Relaxed point defects in Nd12Pt7In (I4/mcm)

Each is one defect in a periodic cell, named by the atoms that it adds and removes. Nearby atoms may have rearranged, and its site needn't be the most stable one. Unless it was free, the lattice is the bulk crystal's, which may come from another functional.

One interstitial H atom (HIn2Nd24Pt14), relaxed in r2SCAN with the lattice free:
41
Lattice="6.0645 6.0411 -7.2395 6.0723 -6.0489 7.2395 0.0155 -24.1799 14.479" pbc="T T T"
Nd 5.163 3.531 -5.117
Pt 3.944 2.083 -2.81
Nd 6.065 -0.072 -1.984
Nd 8.215 -2.109 -0.004
Pt 4.497 -1.499 -0.004
Nd 5.113 -3.629 1.937
Nd 8.625 -5.155 2.06
Pt 2.089 -3.962 2.815
Pt 6.075 -6.078 3.515
Pt 8.161 -10.011 4.418
Pt 2.174 -8.146 4.394
Nd 5.171 -8.559 5.11
Nd 8.585 -6.959 5.114
Nd 3.557 -5.213 5.104
Nd 6.067 -12.133 5.273
Nd 11.185 -9.678 5.295
Nd 3.903 -14.243 7.236
Pt 7.568 -13.69 7.236
In 0.323 -12.282 7.236
H 10.116 -11.057 7.236
Pt 4.573 -10.563 7.236
Nd 8.058 -9.914 7.236
In 6.088 -6.093 7.236
Nd 9.635 -13 9.198
Nd 6.067 -12.133 9.199
Nd 0.898 -14.699 9.29
Nd 8.592 -19.049 9.358
Nd 3.565 -17.303 9.367
Nd 6.93 -15.651 9.37
Pt 10.024 -16.056 10.042
Pt 4.012 -14.287 10.086
Pt 6.083 -18.168 10.957
Pt 10.084 -20.336 11.626
Nd 6.97 -20.748 12.421
Nd 8.633 -17.245 12.412
Nd 3.57 -19.041 12.513
Pt 7.655 -22.769 14.475
Nd 3.907 -22.164 14.475
Nd 6.081 -24.252 16.456
Pt 8.254 -26.284 17.318
Nd 6.938 -27.741 19.581
